Relaxed structures from a DFT study of Sb substituting for Si at the Σ9 (221)[1-10] symmetric tilt grain boundary in fluorite CoSi2

They can include metastable forms and reference structures, such as a clean host or a free molecule. Learned potentials proposed many of the starting structures, and made any amorphous part.

A periodic cell (Co84SbSi167), relaxed in r2SCAN with the first 42 atoms held:
252
Lattice="11.276 0 0 0 11.276 0 0 0 24.9794" pbc="T T T"
Si 0.94 6.16 0.242
Si 4.698 6.16 0.242
Si 8.457 6.16 0.242
Co 2.819 4.987 0.597
Co 6.578 4.987 0.597
Co 10.336 4.987 0.597
Si 0.94 3.656 0.816
Si 4.698 3.656 0.816
Si 8.457 3.656 0.816
Si 2.819 9.243 1.074
Si 6.578 9.243 1.074
Si 10.336 9.243 1.074
Co 0.94 8.095 1.354
Co 4.698 8.095 1.354
Co 8.457 8.095 1.354
Si 2.819 6.859 1.876
Si 6.578 6.859 1.876
Si 10.336 6.859 1.876
Si 0.94 1.265 1.994
Si 4.698 1.265 1.994
Si 8.457 1.265 1.994
Si 0.94 6.903 22.986
Si 4.698 6.903 22.986
Si 8.457 6.903 22.986
Si 2.819 1.221 23.104
Si 6.578 1.221 23.104
Si 10.336 1.221 23.104
Co 0.94 2.457 23.626
Co 4.698 2.457 23.626
Co 8.457 2.457 23.626
Si 2.819 3.605 23.905
Si 6.578 3.605 23.905
Si 10.336 3.605 23.905
Si 0.94 9.294 24.164
Si 4.698 9.294 24.164
Si 8.457 9.294 24.164
Co 2.819 10.625 24.382
Co 6.578 10.625 24.382
Co 10.336 10.625 24.382
Si 0.94 0.522 24.738
Si 4.698 0.522 24.738
Si 8.457 0.522 24.738
Co 2.82 0.004 2.095
Co 6.578 0.004 2.1
Co 10.338 0.004 2.1
Si 2.82 4.384 2.746
Si 6.58 4.385 2.747
Si 10.335 4.385 2.747
Si 0.94 9.986 2.71
Si 4.699 9.986 2.71
Si 8.458 9.986 2.71
Co 0.94 3.136 3.104
Co 4.7 3.136 3.104
Co 8.458 3.136 3.11
Si 2.82 1.873 3.564
Si 6.579 1.873 3.571
Si 10.337 1.873 3.571
Si 0.939 7.501 3.612
Si 4.7 7.501 3.612
Si 8.458 7.504 3.612
Co 2.82 6.27 4.066
Co 6.581 6.271 4.068
Co 10.335 6.271 4.068
Si 2.822 10.662 4.401
Si 6.581 10.666 4.406
Si 10.339 10.667 4.406
Si 0.939 5.008 4.484
Si 4.701 5.008 4.484
Si 8.458 5.005 4.498
Co 0.942 9.417 4.874
Co 4.704 9.416 4.874
Co 8.46 9.42 4.875
Si 0.942 2.526 5.347
Si 4.707 2.526 5.347
Si 8.462 2.528 5.356
Si 2.823 8.16 5.371
Si 6.584 8.16 5.377
Si 10.338 8.16 5.377
Co 2.825 1.257 5.748
Co 6.584 1.26 5.762
Co 10.342 1.26 5.762
Si 0.947 0.005 6.215
Si 4.704 0.005 6.214
Si 8.463 0.006 6.217
Si 2.825 5.64 6.257
Si 6.592 5.644 6.261
Si 10.334 5.644 6.261
Co 0.936 4.39 6.7
Co 4.714 4.39 6.7
Co 8.463 4.382 6.725
Si 2.826 3.13 7.075
Si 6.586 3.117 7.125
Si 10.342 3.117 7.125
Si 0.944 8.769 7.088
Si 4.71 8.769 7.088
Si 8.465 8.778 7.09
Co 2.827 7.516 7.58
Co 6.595 7.517 7.591
Co 10.335 7.517 7.591
Si 2.829 0.636 7.969
Si 6.592 0.637 7.983
Si 10.344 0.637 7.983
Si 0.941 6.271 8.042
Si 4.715 6.271 8.041
Si 8.466 6.26 8.069
Co 0.951 10.643 8.412
Co 4.709 10.643 8.411
Co 8.468 10.653 8.416
Si 0.928 3.781 8.881
Si 4.73 3.781 8.881
Si 8.467 3.774 8.915
Si 2.831 9.422 8.865
Si 6.591 9.418 8.874
Si 10.346 9.418 8.874
Co 2.83 2.547 9.276
Co 6.591 2.507 9.383
Co 10.345 2.507 9.383
Si 0.923 1.24 9.707
Si 4.738 1.24 9.706
Si 8.469 1.259 9.736
Si 2.83 6.967 9.743
Si 6.6 6.947 9.759
Si 10.336 6.947 9.759
Co 0.928 5.668 10.324
Co 4.73 5.668 10.323
Si 2.83 4.517 10.365
Co 8.467 5.648 10.381
Si 6.588 4.389 10.487
Si 10.347 4.388 10.487
Si 0.953 10.056 10.618
Si 4.712 10.056 10.617
Si 8.47 10.059 10.614
Co 2.833 8.807 11.127
Co 6.595 8.823 11.138
Co 10.348 8.823 11.139
Si 0.948 7.666 11.411
Si 4.718 7.667 11.411
Si 8.471 7.673 11.423
Si 6.599 1.999 11.692
Si 10.341 1.998 11.692
Sb 2.832 2.154 11.697
Co 0.922 0.638 11.918
Co 4.742 0.639 11.917
Co 8.47 0.666 11.886
Si 2.833 10.697 12.274
Si 6.613 10.751 12.256
Si 10.328 10.75 12.256
Si 2.838 5.074 12.728
Si 6.612 5.089 12.735
Si 10.341 5.089 12.736
Co 0.958 6.256 13.068
Co 4.717 6.256 13.068
Co 8.475 6.282 13.091
Si 2.835 7.59 13.302
Si 6.587 7.6 13.302
Si 10.36 7.601 13.302
Si 8.474 2.022 13.579
Si 0.912 1.993 13.675
Si 4.759 1.994 13.673
Co 6.603 3.174 13.879
Co 10.343 3.174 13.879
Co 2.835 3.182 13.974
Si 0.946 4.411 14.388
Si 4.722 4.411 14.388
Si 8.472 4.412 14.382
Si 2.834 9.992 14.508
Si 6.59 9.986 14.486
Si 10.353 9.986 14.486
Co 0.95 11.244 14.637
Co 4.716 11.244 14.636
Co 8.471 11.251 14.583
Si 6.612 1.266 15.233
Si 10.33 1.266 15.233
Si 0.954 6.87 15.229
Si 4.714 6.87 15.229
Si 8.472 6.875 15.244
Si 2.833 1.257 15.254
Co 2.833 8.11 15.6
Co 6.591 8.116 15.6
Co 10.351 8.116 15.6
Si 6.594 3.768 16.131
Si 10.347 3.768 16.131
Si 0.952 9.376 16.08
Si 4.712 9.376 16.08
Si 8.47 9.385 16.064
Si 2.833 3.777 16.173
Co 0.945 5.004 16.584
Co 4.718 5.004 16.584
Co 8.47 5.002 16.579
Si 0.948 0.597 16.931
Si 4.713 0.597 16.93
Si 8.469 0.595 16.916
Si 2.831 6.261 17.004
Si 6.592 6.265 17.005
Si 10.346 6.265 17.005
Co 2.829 1.845 17.411
Co 6.593 1.849 17.391
Co 10.341 1.849 17.391
Si 2.829 8.734 17.849
Si 6.588 8.736 17.848
Si 10.346 8.736 17.848
Si 0.945 3.111 17.894
Si 4.712 3.111 17.894
Si 8.466 3.115 17.893
Co 0.948 9.997 18.265
Co 4.707 9.997 18.265
Co 8.465 10.002 18.253
Si 2.826 11.247 18.728
Si 6.585 11.253 18.722
Si 10.344 11.254 18.722
Si 0.946 5.638 18.773
Si 4.708 5.638 18.773
Si 8.465 5.637 18.77
Co 2.826 6.887 19.226
Co 6.586 6.89 19.226
Co 10.342 6.89 19.226
Si 2.825 2.511 19.613
Si 6.585 2.509 19.603
Si 10.341 2.509 19.603
Si 0.945 8.151 19.634
Si 4.704 8.151 19.634
Si 8.463 8.156 19.63
Co 0.943 3.769 20.105
Co 4.705 3.769 20.105
Co 8.462 3.769 20.105
Si 0.943 10.634 20.484
Si 4.702 10.634 20.483
Si 8.461 10.634 20.478
Si 2.823 5.018 20.576
Si 6.582 5.02 20.577
Si 10.339 5.02 20.576
Co 2.822 0.621 20.914
Co 6.581 0.621 20.911
Co 10.339 0.621 20.911
Si 0.941 1.853 21.369
Si 4.701 1.853 21.369
Si 8.459 1.854 21.369
Si 2.822 7.507 21.41
Si 6.581 7.508 21.41
Si 10.339 7.508 21.41
Co 0.941 8.771 21.874
Co 4.7 8.771 21.874
Co 8.459 8.772 21.872
Si 2.82 10.015 22.237
Si 6.579 10.017 22.236
Si 10.337 10.017 22.236
Si 0.941 4.345 22.269
Si 4.701 4.345 22.269
Si 8.459 4.345 22.269
Co 2.82 5.641 22.88
Co 6.579 5.641 22.88
Co 10.337 5.641 22.88

A periodic cell (Co84SbSi167), relaxed in r2SCAN with the first 42 atoms held:
252
Lattice="11.276 0 0 0 11.276 0 0 0 24.9794" pbc="T T T"
Si 0.94 6.16 0.242
Si 4.698 6.16 0.242
Si 8.457 6.16 0.242
Co 2.819 4.987 0.597
Co 6.578 4.987 0.597
Co 10.336 4.987 0.597
Si 0.94 3.656 0.816
Si 4.698 3.656 0.816
Si 8.457 3.656 0.816
Si 2.819 9.243 1.074
Si 6.578 9.243 1.074
Si 10.336 9.243 1.074
Co 0.94 8.095 1.354
Co 4.698 8.095 1.354
Co 8.457 8.095 1.354
Si 2.819 6.859 1.876
Si 6.578 6.859 1.876
Si 10.336 6.859 1.876
Si 0.94 1.265 1.994
Si 4.698 1.265 1.994
Si 8.457 1.265 1.994
Si 0.94 6.903 22.986
Si 4.698 6.903 22.986
Si 8.457 6.903 22.986
Si 2.819 1.221 23.104
Si 6.578 1.221 23.104
Si 10.336 1.221 23.104
Co 0.94 2.457 23.626
Co 4.698 2.457 23.626
Co 8.457 2.457 23.626
Si 2.819 3.605 23.905
Si 6.578 3.605 23.905
Si 10.336 3.605 23.905
Si 0.94 9.294 24.164
Si 4.698 9.294 24.164
Si 8.457 9.294 24.164
Co 2.819 10.625 24.382
Co 6.578 10.625 24.382
Co 10.336 10.625 24.382
Si 0.94 0.522 24.738
Si 4.698 0.522 24.738
Si 8.457 0.522 24.738
Co 2.82 0.003 2.098
Co 6.579 0.004 2.099
Co 10.337 0.004 2.099
Si 2.82 4.381 2.745
Si 6.579 4.383 2.746
Si 10.337 4.383 2.746
Si 0.94 9.984 2.708
Si 4.7 9.984 2.708
Si 8.458 9.984 2.711
Co 0.94 3.136 3.105
Co 4.7 3.136 3.105
Co 8.458 3.137 3.105
Si 2.821 1.873 3.566
Si 6.58 1.873 3.566
Si 10.337 1.873 3.566
Si 0.941 7.497 3.61
Si 4.7 7.496 3.61
Si 8.458 7.497 3.612
Co 2.821 6.263 4.066
Co 6.579 6.266 4.068
Co 10.338 6.266 4.069
Si 2.823 10.662 4.402
Si 6.582 10.661 4.403
Si 10.339 10.661 4.403
Si 0.941 5.002 4.493
Si 4.701 5.002 4.493
Si 8.459 5.004 4.492
Co 0.943 9.411 4.872
Co 4.703 9.411 4.872
Co 8.461 9.412 4.876
Si 0.944 2.523 5.348
Si 4.705 2.523 5.347
Si 8.463 2.526 5.348
Si 2.824 8.153 5.369
Si 6.583 8.152 5.378
Si 10.341 8.152 5.378
Co 2.825 1.26 5.75
Co 6.587 1.258 5.751
Co 10.34 1.259 5.751
Si 0.945 0.006 6.196
Si 4.707 0.006 6.196
Si 8.464 0.003 6.21
Si 2.826 5.623 6.253
Si 6.584 5.632 6.26
Si 10.344 5.632 6.26
Co 0.947 4.375 6.716
Co 4.706 4.375 6.715
Co 8.464 4.381 6.715
Si 2.827 3.111 7.121
Si 6.588 3.113 7.116
Si 10.342 3.113 7.115
Si 0.949 8.755 7.083
Si 4.707 8.755 7.083
Si 8.466 8.76 7.087
Co 2.828 7.491 7.575
Co 6.588 7.5 7.593
Co 10.344 7.5 7.593
Si 2.831 0.635 7.968
Si 6.596 0.635 7.97
Si 10.342 0.635 7.97
Si 0.946 6.249 8.06
Si 4.712 6.249 8.06
Si 8.467 6.252 8.065
Co 0.949 10.649 8.382
Co 4.714 10.649 8.383
Co 8.469 10.643 8.407
Si 2.831 9.414 8.829
Si 0.947 3.763 8.9
Si 4.715 3.763 8.9
Si 8.469 3.772 8.9
Si 6.596 9.411 8.853
Si 10.342 9.411 8.853
Co 2.832 2.498 9.37
Co 6.599 2.503 9.359
Co 10.341 2.503 9.358
Si 0.946 1.259 9.696
Si 4.719 1.258 9.698
Si 8.47 1.252 9.724
Si 2.832 6.902 9.734
Si 6.593 6.929 9.76
Si 10.347 6.929 9.76
Co 0.944 5.626 10.366
Co 4.721 5.626 10.365
Co 8.471 5.639 10.372
Si 2.833 4.389 10.467
Si 6.598 4.371 10.48
Si 10.344 4.371 10.48
Si 0.905 10.047 10.551
Si 4.761 10.046 10.552
Si 8.471 10.057 10.608
Co 2.833 8.757 11.036
Co 6.595 8.816 11.127
Co 10.347 8.817 11.127
Si 0.946 7.655 11.391
Si 4.719 7.655 11.391
Si 8.471 7.667 11.409
Si 6.611 2.016 11.675
Si 10.329 2.018 11.675
Si 2.833 2.091 11.684
Co 0.898 0.708 11.847
Co 4.767 0.706 11.85
Co 8.472 0.668 11.881
Si 6.614 10.754 12.234
Si 10.332 10.755 12.233
Sb 2.832 10.676 12.433
Si 2.835 5.101 12.718
Si 6.592 5.104 12.723
Si 10.354 5.104 12.722
Co 0.955 6.288 13.081
Co 4.715 6.288 13.081
Co 8.473 6.279 13.079
Si 2.834 7.576 13.343
Si 6.595 7.614 13.296
Si 10.349 7.614 13.296
Si 0.948 2.033 13.579
Si 4.722 2.032 13.58
Si 8.473 2.034 13.57
Co 2.834 3.182 13.855
Co 6.596 3.184 13.86
Co 10.348 3.184 13.86
Si 0.952 4.417 14.368
Si 4.713 4.417 14.368
Si 8.471 4.418 14.369
Si 6.582 10.015 14.477
Si 10.353 10.015 14.476
Co 8.467 -0.001 14.592
Co 0.955 0.009 14.661
Co 4.704 0.011 14.667
Si 2.831 10.051 14.801
Si 2.83 1.336 15.245
Si 6.595 1.293 15.222
Si 10.342 1.292 15.221
Si 0.949 6.88 15.242
Si 4.714 6.88 15.242
Si 8.47 6.882 15.231
Co 6.596 8.132 15.591
Co 10.341 8.133 15.591
Co 2.831 8.103 15.654
Si 2.831 3.783 16.122
Si 6.593 3.775 16.115
Si 10.346 3.775 16.115
Si 0.906 9.37 16.114
Si 4.752 9.369 16.115
Si 8.467 9.404 16.058
Co 0.946 5.003 16.57
Co 4.715 5.003 16.569
Co 8.468 5.008 16.568
Si 0.945 0.621 16.946
Si 4.713 0.622 16.947
Si 8.467 0.611 16.907
Si 2.829 6.25 17.023
Si 6.59 6.271 16.996
Si 10.344 6.271 16.995
Co 2.827 1.874 17.406
Co 6.593 1.865 17.389
Co 10.339 1.865 17.388
Si 0.942 3.125 17.894
Si 4.712 3.125 17.894
Si 8.465 3.128 17.89
Si 2.827 8.74 17.889
Si 6.595 8.742 17.854
Si 10.335 8.742 17.854
Co 0.941 10.009 18.276
Co 4.711 10.009 18.277
Co 8.464 10.013 18.251
Si 2.825 11.265 18.724
Si 6.588 11.268 18.721
Si 10.338 11.268 18.721
Si 0.945 5.639 18.765
Si 4.707 5.639 18.765
Si 8.464 5.64 18.762
Co 2.825 6.884 19.239
Co 6.585 6.893 19.22
Co 10.341 6.893 19.22
Si 2.824 2.519 19.612
Si 6.585 2.516 19.602
Si 10.339 2.516 19.602
Si 0.943 8.154 19.638
Si 4.705 8.154 19.639
Si 8.462 8.161 19.629
Co 0.941 3.775 20.107
Co 4.705 3.775 20.107
Co 8.461 3.777 20.104
Si 0.941 10.64 20.491
Si 4.702 10.64 20.491
Si 8.46 10.638 20.478
Si 2.822 5.018 20.583
Si 6.582 5.025 20.576
Si 10.338 5.025 20.575
Co 2.821 0.627 20.914
Co 6.582 0.627 20.911
Co 10.336 0.628 20.911
Si 0.94 1.858 21.368
Si 4.701 1.858 21.368
Si 8.458 1.861 21.368
Si 2.821 7.509 21.417
Si 6.581 7.509 21.408
Si 10.338 7.508 21.408
Co 0.94 8.773 21.876
Co 4.701 8.773 21.877
Co 8.458 8.773 21.87
Si 2.819 10.019 22.236
Si 6.579 10.02 22.235
Si 10.335 10.02 22.235
Si 0.94 4.347 22.27
Si 4.701 4.346 22.27
Si 8.459 4.347 22.269
Co 2.82 5.642 22.886
Co 6.579 5.642 22.88
Co 10.337 5.642 22.88

A periodic cell (Co84SbSi167), relaxed in r2SCAN with the first 42 atoms held:
252
Lattice="11.276 0 0 0 11.276 0 0 0 24.9794" pbc="T T T"
Si 0.94 6.16 0.242
Si 4.698 6.16 0.242
Si 8.457 6.16 0.242
Co 2.819 4.987 0.597
Co 6.578 4.987 0.597
Co 10.336 4.987 0.597
Si 0.94 3.656 0.816
Si 4.698 3.656 0.816
Si 8.457 3.656 0.816
Si 2.819 9.243 1.074
Si 6.578 9.243 1.074
Si 10.336 9.243 1.074
Co 0.94 8.095 1.354
Co 4.698 8.095 1.354
Co 8.457 8.095 1.354
Si 2.819 6.859 1.876
Si 6.578 6.859 1.876
Si 10.336 6.859 1.876
Si 0.94 1.265 1.994
Si 4.698 1.265 1.994
Si 8.457 1.265 1.994
Si 0.94 6.903 22.986
Si 4.698 6.903 22.986
Si 8.457 6.903 22.986
Si 2.819 1.221 23.104
Si 6.578 1.221 23.104
Si 10.336 1.221 23.104
Co 0.94 2.457 23.626
Co 4.698 2.457 23.626
Co 8.457 2.457 23.626
Si 2.819 3.605 23.905
Si 6.578 3.605 23.905
Si 10.336 3.605 23.905
Si 0.94 9.294 24.164
Si 4.698 9.294 24.164
Si 8.457 9.294 24.164
Co 2.819 10.625 24.382
Co 6.578 10.625 24.382
Co 10.336 10.625 24.382
Si 0.94 0.522 24.738
Si 4.698 0.522 24.738
Si 8.457 0.522 24.738
Co 2.82 0.002 2.101
Co 6.578 0.003 2.099
Co 10.338 0.003 2.099
Si 2.819 4.379 2.744
Si 6.578 4.379 2.745
Si 10.336 4.379 2.745
Si 0.94 9.983 2.711
Si 4.699 9.983 2.711
Si 8.458 9.984 2.708
Co 0.941 3.133 3.106
Co 4.698 3.133 3.105
Co 8.457 3.133 3.11
Si 2.82 1.868 3.571
Si 6.579 1.869 3.571
Si 10.338 1.869 3.571
Si 0.94 7.494 3.611
Si 4.7 7.494 3.611
Si 8.458 7.494 3.611
Co 2.82 6.263 4.066
Co 6.58 6.261 4.069
Co 10.336 6.261 4.069
Si 2.822 10.656 4.405
Si 6.58 10.657 4.403
Si 10.34 10.657 4.403
Si 0.941 4.999 4.488
Si 4.7 4.999 4.487
Si 8.458 4.997 4.501
Co 0.943 9.408 4.876
Co 4.702 9.407 4.876
Co 8.461 9.411 4.871
Si 0.944 2.511 5.347
Si 4.703 2.511 5.347
Si 8.462 2.515 5.352
Si 2.822 8.15 5.372
Si 6.583 8.149 5.373
Si 10.339 8.149 5.373
Co 2.824 1.248 5.758
Co 6.583 1.249 5.757
Co 10.342 1.249 5.757
Si 0.945 11.271 6.215
Si 4.704 11.271 6.215
Si 8.463 11.273 6.21
Si 2.824 5.615 6.254
Si 6.587 5.62 6.26
Si 10.338 5.62 6.26
Co 0.945 4.366 6.703
Co 4.705 4.366 6.702
Co 8.463 4.364 6.728
Si 2.826 3.102 7.128
Si 6.584 3.098 7.127
Si 10.342 3.097 7.128
Si 0.943 8.749 7.088
Si 4.71 8.749 7.088
Si 8.465 8.759 7.081
Co 2.827 7.486 7.576
Co 6.597 7.495 7.581
Co 10.333 7.494 7.581
Si 2.829 0.608 7.975
Si 6.587 0.618 7.979
Si 10.348 0.618 7.979
Si 0.94 6.243 8.049
Si 4.715 6.243 8.048
Si 8.466 6.235 8.071
Co 0.949 10.631 8.409
Co 4.711 10.631 8.409
Co 8.468 10.636 8.402
Si 2.83 9.4 8.848
Si 0.92 3.733 8.866
Si 4.737 3.733 8.866
Si 8.467 3.748 8.915
Si 6.591 9.402 8.855
Si 10.345 9.402 8.854
Co 2.83 2.437 9.349
Co 6.59 2.472 9.382
Co 10.346 2.471 9.382
Si 8.468 1.23 9.735
Si 2.83 6.936 9.738
Si 6.615 6.934 9.747
Si 10.32 6.934 9.747
Si 0.943 1.215 9.757
Si 4.718 1.216 9.757
Co 0.856 5.66 10.318
Co 4.802 5.66 10.314
Co 8.467 5.616 10.406
Si 6.606 4.339 10.495
Si 10.329 4.338 10.496
Si 0.949 10.024 10.602
Si 4.715 10.024 10.602
Si 8.47 10.047 10.597
Sb 2.83 4.321 10.847
Co 2.833 8.784 11.094
Co 6.602 8.811 11.11
Co 10.339 8.811 11.11
Si 0.94 7.655 11.398
Si 4.726 7.654 11.397
Si 8.47 7.663 11.404
Si 2.831 1.768 11.656
Si 6.58 1.946 11.673
Si 10.359 1.946 11.674
Co 0.945 0.587 11.924
Co 4.718 0.587 11.923
Co 8.469 0.636 11.889
Si 2.833 10.649 12.28
Si 6.616 10.716 12.256
Si 10.323 10.715 12.256
Si 6.598 5.141 12.718
Si 10.354 5.141 12.718
Co 0.933 6.346 13.141
Co 4.74 6.345 13.14
Co 8.475 6.309 13.096
Si 2.836 5.284 13.158
Si 2.835 7.742 13.267
Si 6.617 7.669 13.3
Si 10.329 7.67 13.3
Si 0.957 2.025 13.561
Si 4.714 2.025 13.561
Si 8.474 2.033 13.551
Co 6.599 3.186 13.819
Co 10.348 3.186 13.819
Co 2.835 3.199 13.855
Si 0.901 4.415 14.393
Si 4.768 4.414 14.392
Si 8.472 4.425 14.357
Si 6.588 10.032 14.508
Si 10.354 10.033 14.508
Si 2.833 10.052 14.546
Co 0.95 0.019 14.642
Co 4.715 0.019 14.641
Co 8.471 0.011 14.598
Si 2.832 1.312 15.223
Si 6.596 1.309 15.21
Si 10.345 1.309 15.21
Si 8.472 6.903 15.246
Si 0.941 6.913 15.292
Si 4.726 6.913 15.291
Co 2.833 8.148 15.615
Co 6.598 8.154 15.615
Co 10.343 8.154 15.615
Si 2.833 3.783 16.127
Si 6.603 3.778 16.106
Si 10.339 3.779 16.107
Si 0.947 9.415 16.085
Si 4.715 9.415 16.085
Si 8.469 9.42 16.075
Co 0.945 5.008 16.577
Co 4.718 5.008 16.576
Co 8.47 5.013 16.56
Si 0.949 0.626 16.926
Si 4.712 0.626 16.925
Si 8.468 0.623 16.908
Si 2.831 6.274 17.006
Si 6.596 6.279 17.004
Si 10.341 6.28 17.004
Co 2.829 1.876 17.389
Co 6.592 1.875 17.38
Co 10.342 1.875 17.38
Si 0.945 3.129 17.893
Si 4.711 3.129 17.893
Si 8.466 3.134 17.888
Si 2.829 8.756 17.862
Si 6.59 8.758 17.86
Si 10.344 8.758 17.861
Co 0.948 10.021 18.268
Co 4.707 10.021 18.268
Co 8.465 10.027 18.262
Si 2.826 0.002 18.72
Si 6.585 0.004 18.717
Si 10.344 0.004 18.717
Si 0.946 5.645 18.768
Si 4.708 5.645 18.768
Si 8.465 5.645 18.761
Co 2.826 6.899 19.224
Co 6.587 6.901 19.223
Co 10.341 6.901 19.223
Si 2.825 2.519 19.604
Si 6.584 2.519 19.598
Si 10.341 2.519 19.598
Si 0.945 8.165 19.632
Si 4.705 8.165 19.632
Si 8.463 8.17 19.628
Co 0.944 3.777 20.105
Co 4.704 3.777 20.105
Co 8.462 3.779 20.101
Si 0.943 10.644 20.486
Si 4.702 10.644 20.486
Si 8.461 10.645 20.484
Si 2.823 5.027 20.575
Si 6.582 5.028 20.574
Si 10.34 5.028 20.574
Co 2.822 0.63 20.912
Co 6.581 0.632 20.91
Co 10.339 0.632 20.91
Si 0.941 1.862 21.368
Si 4.7 1.862 21.368
Si 8.459 1.864 21.367
Si 2.822 7.511 21.41
Si 6.581 7.512 21.41
Si 10.339 7.512 21.41
Co 0.941 8.775 21.875
Co 4.7 8.775 21.875
Co 8.459 8.776 21.873
Si 2.82 10.022 22.234
Si 6.579 10.023 22.233
Si 10.337 10.023 22.233
Si 0.941 4.347 22.269
Si 4.7 4.347 22.269
Si 8.459 4.347 22.267
Co 2.82 5.642 22.882
Co 6.579 5.642 22.88
Co 10.337 5.642 22.88
